Relaxed structures: CdGaAsS

In CdGaAsS, a fraction x of the Ga atoms was replaced by Al. Every composition used one cell of 16 atoms with 4 of these sites, and the atoms and the lattice relaxed.

CdGaAsS (R3m), relaxed in PBEsol:
{"group": "R3m", "cell": {"a": 4.034, "c": 20.059}, "sites": [["As", "3a", 0, 0, 0.8704], ["Cd", "3a", 0, 0, 0.9996], ["Ga", "3a", 0, 0, 0.4988], ["S", "3a", 0, 0, 0.3827]]}

Cd4AlGa3As4S4 (R3m), relaxed in PBEsol:
{"group": "R3m", "cell": {"a": 8.074, "c": 20.03}, "sites": [["Al", "3a", 0, 0, 0.4961], ["As", "3a", 0, 0, 0.8707], ["As", "9b", 0.1675, 0.335, 0.2035], ["Cd", "3a", 0, 0, 0.9999], ["Cd", "9b", 0.1679, 0.3358, 0.3328], ["Ga", "9b", 0.167, 0.334, 0.8329], ["S", "3a", 0, 0, 0.3821], ["S", "9b", 0.1668, 0.3336, 0.7165]]}

Cd4AlGa3As4S4 (R3m), relaxed in r2SCAN:
{"group": "R3m", "cell": {"a": 8.102, "c": 20.186}, "sites": [["Al", "3a", 0, 0, 0.4962], ["As", "3a", 0, 0, 0.8703], ["As", "9b", 0.1676, 0.3352, 0.2032], ["Cd", "3a", 0, 0, 0.9994], ["Cd", "9b", 0.1678, 0.3356, 0.3323], ["Ga", "9b", 0.167, 0.3341, 0.8329], ["S", "3a", 0, 0, 0.3833], ["S", "9b", 0.1668, 0.3335, 0.7173]]}

Cd2AlGaAs2S2 (Pm), relaxed in HSE06:
{"group": "Pm", "cell": {"a": 7.035, "b": 4.063, "c": 7.115, "beta": 109.22}, "sites": [["Al", "1b", 0.9962, 0.5, 0.491], ["As", "1a", 0.8716, 0, 0.6088], ["As", "1b", 0.3681, 0.5, 0.6101], ["Cd", "1a", 0.0013, 0, 0.9976], ["Cd", "1b", 0.4975, 0.5, 0.9986], ["Ga", "1a", 0.5007, 0, 0.5002], ["S", "1a", 0.3842, 0, 0.1518], ["S", "1b", 0.8834, 0.5, 0.1508]]}

Cd2AlGaAs2S2 (Pm), relaxed in PBEsol:
{"group": "Pm", "cell": {"a": 6.995, "b": 4.04, "c": 7.061, "beta": 109.26}, "sites": [["Al", "1b", 0.996, 0.5, 0.4909], ["As", "1a", 0.8717, 0, 0.61], ["As", "1b", 0.3687, 0.5, 0.6112], ["Cd", "1a", 0.0019, 0, 0.9981], ["Cd", "1b", 0.4974, 0.5, 0.9992], ["Ga", "1a", 0.501, 0, 0.501], ["S", "1a", 0.384, 0, 0.1508], ["S", "1b", 0.8824, 0.5, 0.1478]]}

Cd2AlGaAs2S2 (Pm), relaxed in r2SCAN:
{"group": "Pm", "cell": {"a": 7.017, "b": 4.053, "c": 7.112, "beta": 109.17}, "sites": [["Al", "1b", 0.9961, 0.5, 0.491], ["As", "1a", 0.8715, 0, 0.6088], ["As", "1b", 0.3682, 0.5, 0.6102], ["Cd", "1a", 0.0011, 0, 0.9963], ["Cd", "1b", 0.497, 0.5, 0.9976], ["Ga", "1a", 0.501, 0, 0.501], ["S", "1a", 0.3846, 0, 0.153], ["S", "1b", 0.8836, 0.5, 0.1512]]}

Cd4Al3GaAs4S4 (R3m), relaxed in PBEsol:
{"group": "R3m", "cell": {"a": 8.085, "c": 19.961}, "sites": [["Al", "9b", 0.0009, 0.5004, 0.4978], ["As", "3a", 0, 0, 0.8698], ["As", "9b", 0.0017, 0.5008, 0.8701], ["Cd", "3a", 0, 0, 0.9993], ["Cd", "9b", 0.0024, 0.5012, 0.9996], ["Ga", "3a", 0, 0, 0.5011], ["S", "3a", 0, 0, 0.384], ["S", "9b", 0.0004, 0.5002, 0.3831]]}

Cd4Al3GaAs4S4 (R3m), relaxed in r2SCAN:
{"group": "R3m", "cell": {"a": 8.109, "c": 20.119}, "sites": [["Al", "9b", 0.0009, 0.5005, 0.4978], ["As", "3a", 0, 0, 0.8694], ["As", "9b", 0.0019, 0.5009, 0.8698], ["Cd", "3a", 0, 0, 0.9987], ["Cd", "9b", 0.0022, 0.5011, 0.999], ["Ga", "3a", 0, 0, 0.501], ["S", "3a", 0, 0, 0.3847], ["S", "9b", 0.0003, 0.5001, 0.3842]]}

CdAlAsS (R3m), relaxed in HSE06:
{"group": "R3m", "cell": {"a": 4.064, "c": 20.08}, "sites": [["Al", "3a", 0, 0, 0.4984], ["As", "3a", 0, 0, 0.8695], ["Cd", "3a", 0, 0, 0.9992], ["S", "3a", 0, 0, 0.3844]]}

CdAlAsS (R3m), relaxed in PBEsol:
{"group": "R3m", "cell": {"a": 4.045, "c": 19.922}, "sites": [["Al", "3a", 0, 0, 0.5014], ["As", "3a", 0, 0, 0.1301], ["Cd", "3a", 0, 0, 0.0005], ["S", "3a", 0, 0, 0.6165]]}
